Relaxed structures: Pnma SrGd2O4(001) on Ibam Na3AgO2(112)

2 cells of SrGd2O4(001) on 1 of Na3AgO2(112), with [010] along [11-1]; the film is strained by +1.2% and −3.2% in the plane and +1.2% along its normal. The learned potential PET-MAD placed the film on the substrate, for up to three pairs of terminations. DFT then relaxed up to 6 Å on each side of the interface, with the rest of the substrate held and the rest of the film rigid, and the same atoms of each slab alone.

The interface (18 Ag, 32 Gd, 54 Na, 100 O and 16 Sr atoms), relaxed in r2SCAN+rVV10:
220
Lattice="6.6942 0 0 -0.1982 10.1508 0 0 0 60.48" pbc="T T F"
Na 0.144 3.982 6.991
O 0.188 6.02 7.888
Na 4.751 6.82 8.015
O 5.935 2.671 8.466
Ag 5.578 0.669 8.646
Ag 2.024 5.694 8.718
Na 0.311 8.139 8.746
Na 3.743 3.132 8.805
O 4.835 8.867 9.088
Na 2.734 9.988 9.395
Na 5.984 4.714 9.523
O 3.821 5.395 9.694
O 2.609 1.895 10.336
Na 0.423 2.441 10.444
Na 3.6 7.61 10.55
O 1.476 8.572 10.801
Ag 0.891 6.603 11.226
Na 5.87 9.151 11.216
Ag 4.4 1.52 11.281
Na 2.579 4.045 11.267
O 0.3 4.639 11.603
Na 1.644 0.504 11.899
Na 4.838 5.595 11.886
O 6.17 1.129 12.267
O 4.555 7.776 12.691
Na 5.804 3.337 13.072
Na 2.357 8.412 13.072
O 3.664 4.303 13.372
Ag 3.087 2.33 13.721
Na 1.364 4.867 13.721
Ag 6.335 7.405 13.721
Na 4.612 9.943 13.721
O 2.51 0.356 14.07
Na 0.37 1.323 14.37
Na 3.618 6.398 14.37
O 1.417 7.03 14.747
O 0.041 3.518 15.191
Na 4.534 4.149 15.568
Na 1.087 9.225 15.568
O 5.84 0.04 15.868
Na 3.54 0.605 16.217
Ag 1.817 3.142 16.217
Na 0.094 5.68 16.217
Ag 5.065 8.218 16.217
O 4.488 6.245 16.566
Na 5.794 2.135 16.866
Na 2.348 7.211 16.866
O 3.593 2.767 17.243
O 2.018 9.406 17.687
Na 3.263 4.962 18.064
Na -0.183 10.038 18.064
O 1.124 5.928 18.364
Na 2.27 1.418 18.713
Ag 0.547 3.955 18.713
Na 5.518 6.493 18.713
Ag 3.795 9.031 18.713
O -0.031 1.982 19.062
Na 4.524 2.948 19.361
Na 1.078 8.024 19.361
O 5.571 8.655 19.739
O 4.194 5.143 20.182
Na 5.439 0.7 20.56
Na 1.993 5.775 20.56
O 3.3 1.666 20.86
Na 1 2.23 21.208
Ag 5.971 4.768 21.208
Na 4.247 7.306 21.208
Ag 2.524 9.844 21.208
O 1.947 7.87 21.557
Na 3.254 3.761 21.857
Na 6.502 8.836 21.857
O 1.052 4.393 22.235
O 6.37 0.881 22.678
Na 4.169 1.513 23.055
Na 0.723 6.588 23.055
O 5.278 7.554 23.355
Ag 1.452 0.506 23.704
Na 6.423 3.043 23.704
Ag 4.7 5.581 23.704
Na 2.977 8.119 23.704
O 4.123 3.608 24.053
Na 2.029 4.569 24.32
Na 5.203 9.659 24.377
O 3.206 0.126 24.799
O 1.678 6.787 25.062
Na 2.936 2.29 25.597
Na 6.001 7.418 25.601
O 0.749 3.267 25.813
Na 1.617 8.837 25.977
Ag 0.128 1.337 26.169
Na 5.095 3.882 26.269
Ag 3.411 6.383 26.282
Na 0.662 5.447 26.52
O 6.091 9.501 26.6
Na 4.15 0.188 27.086
O 5.26 5.96 27.294
O 3.865 2.559 27.773
Na 1.69 3.365 27.962
O 1.905 5.548 28.305
Na 0.733 9.976 28.344
Na 5.012 7.891 28.463
Ag 2.257 7.57 28.63
Ag 5.605 2.126 28.775
Na 3.885 4.89 28.983
O 2.872 9.55 29.064
Na -0.075 5.589 29.155
Na 2.867 1.535 29.491
O 0.681 1.594 29.705
O 4.097 7.113 30.564
O 0.552 7.341 30.623
O 2.484 4.149 31.095
O 5.797 4.281 31.057
Sr 3.98 9.533 31.319
Sr 0.682 9.637 31.403
Gd 0.753 2.839 31.597
Gd 2.314 6.341 31.621
Gd 5.688 6.389 31.88
O 2.604 1.316 32.03
Gd 4.163 3.049 31.993
O 5.709 1.3 32.151
O 2.353 8.464 32.874
O 5.688 8.513 32.959
O 4.008 5.798 33.366
O 0.725 5.869 33.399
O 0.802 2.772 33.956
O 4.144 2.858 34.155
Gd 5.841 1.214 34.447
Gd 2.486 1.256 34.449
Gd 0.688 7.906 34.459
Gd 4.01 7.906 34.454
Sr 2.387 4.624 34.907
Sr 5.782 4.596 34.971
O 0.639 10.049 35.278
O 3.957 10.03 35.294
O 5.699 7.26 35.742
O 2.354 7.285 35.769
O 2.459 2.156 36.528
O 5.806 2.156 36.528
O 0.722 4.934 36.983
O 4.069 4.934 36.983
Sr 2.313 9.656 37.328
Sr 5.66 9.656 37.328
Gd 0.782 2.799 37.826
Gd 4.129 2.799 37.826
Gd 2.381 6.332 37.783
Gd 5.729 6.332 37.783
O 0.695 7.824 38.214
O 4.042 7.824 38.214
O 0.801 0.751 38.895
O 4.148 0.751 38.895
O 2.455 3.245 39.424
O 5.802 3.245 39.424
O 2.363 6.322 40.105
O 5.71 6.322 40.105
Gd 2.473 1.197 40.492
Gd 5.82 1.197 40.492
Gd 0.675 7.815 40.537
Gd 4.022 7.815 40.537
Sr 0.745 4.489 40.991
Sr 4.092 4.489 40.991
O 2.335 9.214 41.334
O 5.682 9.214 41.334
O 0.796 1.843 41.79
O 4.143 1.843 41.79
O 0.697 6.916 42.594
O 4.044 6.916 42.594
O 2.434 4.138 43.053
O 5.781 4.138 43.053
Sr 0.644 9.567 43.393
Sr 3.991 9.567 43.393
Gd 0.774 2.739 43.848
Gd 4.121 2.739 43.848
Gd 2.373 6.273 43.891
Gd 5.721 6.273 43.891
O 2.461 1.246 44.28
O 5.808 1.246 44.28
O 2.354 8.322 44.96
O 5.701 8.322 44.96
O 0.701 5.829 45.489
O 4.048 5.829 45.489
O 0.792 2.749 46.169
O 4.14 2.749 46.169
Gd 2.48 1.256 46.601
Gd 5.827 1.256 46.601
Gd 0.683 7.875 46.558
Gd 4.03 7.875 46.558
Sr 2.411 4.583 47.057
Sr 5.758 4.583 47.057
O 0.622 10.008 47.4
O 3.969 10.008 47.4
O 2.36 7.23 47.855
O 5.707 7.23 47.855
O 2.459 2.156 48.658
O 5.806 2.156 48.658
O 0.724 4.989 49.083
O 4.071 4.989 49.083
Sr 2.312 9.74 49.507
Sr 5.659 9.74 49.507
Gd 0.782 2.819 49.909
Gd 4.13 2.819 49.909
Gd 2.387 6.301 49.888
Gd 5.734 6.301 49.888
O 0.699 7.843 50.317
O 4.046 7.843 50.317
O 0.813 0.829 50.956
O 4.16 0.829 50.956
O 2.445 3.509 51.346
O 5.792 3.509 51.346
O 2.377 6.385 52.372
O 5.724 6.385 52.372
Gd 0.673 8.054 52.471
Gd 4.02 8.054 52.471
Gd 2.462 1.332 52.658
Gd 5.809 1.332 52.658
Sr 0.743 4.503 52.861
Sr 4.09 4.503 52.861
O 2.344 9.291 52.996
O 5.691 9.291 52.996
O 0.789 2.297 53.597
O 4.136 2.297 53.597

The strained slab of Pnma SrGd2O4(001) alone (32 Gd, 64 O and 16 Sr atoms), relaxed in r2SCAN+rVV10:
112
Lattice="6.6942 0 0 -0.1982 10.1508 0 0 0 35.84" pbc="T T F"
O 0.693 7.477 6.432
O 4.04 7.477 6.432
O 2.443 4.293 6.939
O 5.79 4.293 6.939
Sr 0.638 9.66 7.194
Sr 3.985 9.66 7.194
Gd 2.367 6.47 7.379
Gd 5.713 6.47 7.379
Gd 0.771 3.071 7.577
Gd 4.118 3.071 7.577
O 2.47 1.377 7.688
O 5.817 1.377 7.688
O 2.341 8.668 8.71
O 5.688 8.668 8.71
O 0.711 5.925 9.104
O 4.058 5.925 9.104
O 0.794 2.862 9.759
O 4.141 2.862 9.759
Gd 2.486 1.263 10.175
Gd 5.832 1.263 10.175
Gd 0.679 7.944 10.176
Gd 4.026 7.944 10.176
Sr 2.412 4.691 10.617
Sr 5.759 4.691 10.617
O 0.621 10.111 11.014
O 3.968 10.111 11.014
O 2.354 7.34 11.485
O 5.701 7.34 11.485
O 2.459 2.193 12.236
O 5.806 2.193 12.236
O 0.722 4.971 12.69
O 4.069 4.971 12.69
Sr 2.312 9.693 13.035
Sr 5.66 9.693 13.035
Gd 0.782 2.837 13.533
Gd 4.129 2.837 13.533
Gd 2.381 6.37 13.49
Gd 5.728 6.37 13.49
O 0.694 7.862 13.921
O 4.042 7.862 13.921
O 0.8 0.789 14.602
O 4.147 0.789 14.602
O 2.454 3.282 15.131
O 5.801 3.282 15.131
O 2.363 6.359 15.812
O 5.71 6.359 15.812
Gd 2.473 1.235 16.199
Gd 5.82 1.235 16.199
Gd 0.675 7.852 16.244
Gd 4.022 7.852 16.244
Sr 0.745 4.527 16.698
Sr 4.092 4.527 16.698
O 2.335 9.252 17.041
O 5.682 9.252 17.041
O 0.795 1.88 17.497
O 4.142 1.88 17.497
O 0.696 6.954 18.301
O 4.043 6.954 18.301
O 2.434 4.176 18.76
O 5.781 4.176 18.76
Sr 0.644 9.604 19.1
Sr 3.991 9.604 19.1
Gd 0.774 2.777 19.555
Gd 4.121 2.777 19.555
Gd 2.373 6.311 19.598
Gd 5.72 6.311 19.598
O 2.461 1.284 19.987
O 5.808 1.284 19.987
O 2.354 8.359 20.667
O 5.701 8.359 20.667
O 0.7 5.866 21.196
O 4.048 5.866 21.196
O 0.792 2.786 21.876
O 4.139 2.786 21.876
Gd 2.48 1.294 22.309
Gd 5.827 1.294 22.309
Gd 0.683 7.912 22.265
Gd 4.03 7.912 22.265
Sr 2.41 4.62 22.764
Sr 5.758 4.62 22.764
O 0.622 10.046 23.107
O 3.969 10.046 23.107
O 2.36 7.267 23.562
O 5.707 7.267 23.562
O 2.459 2.193 24.366
O 5.806 2.193 24.366
O 0.723 5.027 24.79
O 4.07 5.027 24.79
Sr 2.312 9.777 25.214
Sr 5.659 9.777 25.214
Gd 0.782 2.857 25.616
Gd 4.129 2.857 25.616
Gd 2.387 6.338 25.595
Gd 5.734 6.338 25.595
O 0.698 7.881 26.024
O 4.045 7.881 26.024
O 0.812 0.866 26.663
O 4.16 0.866 26.663
O 2.444 3.546 27.053
O 5.792 3.546 27.053
O 2.377 6.423 28.08
O 5.724 6.423 28.08
Gd 0.672 8.092 28.178
Gd 4.019 8.092 28.178
Gd 2.462 1.37 28.366
Gd 5.809 1.37 28.366
Sr 0.743 4.54 28.568
Sr 4.09 4.54 28.568
O 2.344 9.329 28.703
O 5.691 9.329 28.703
O 0.788 2.335 29.305
O 4.135 2.335 29.305
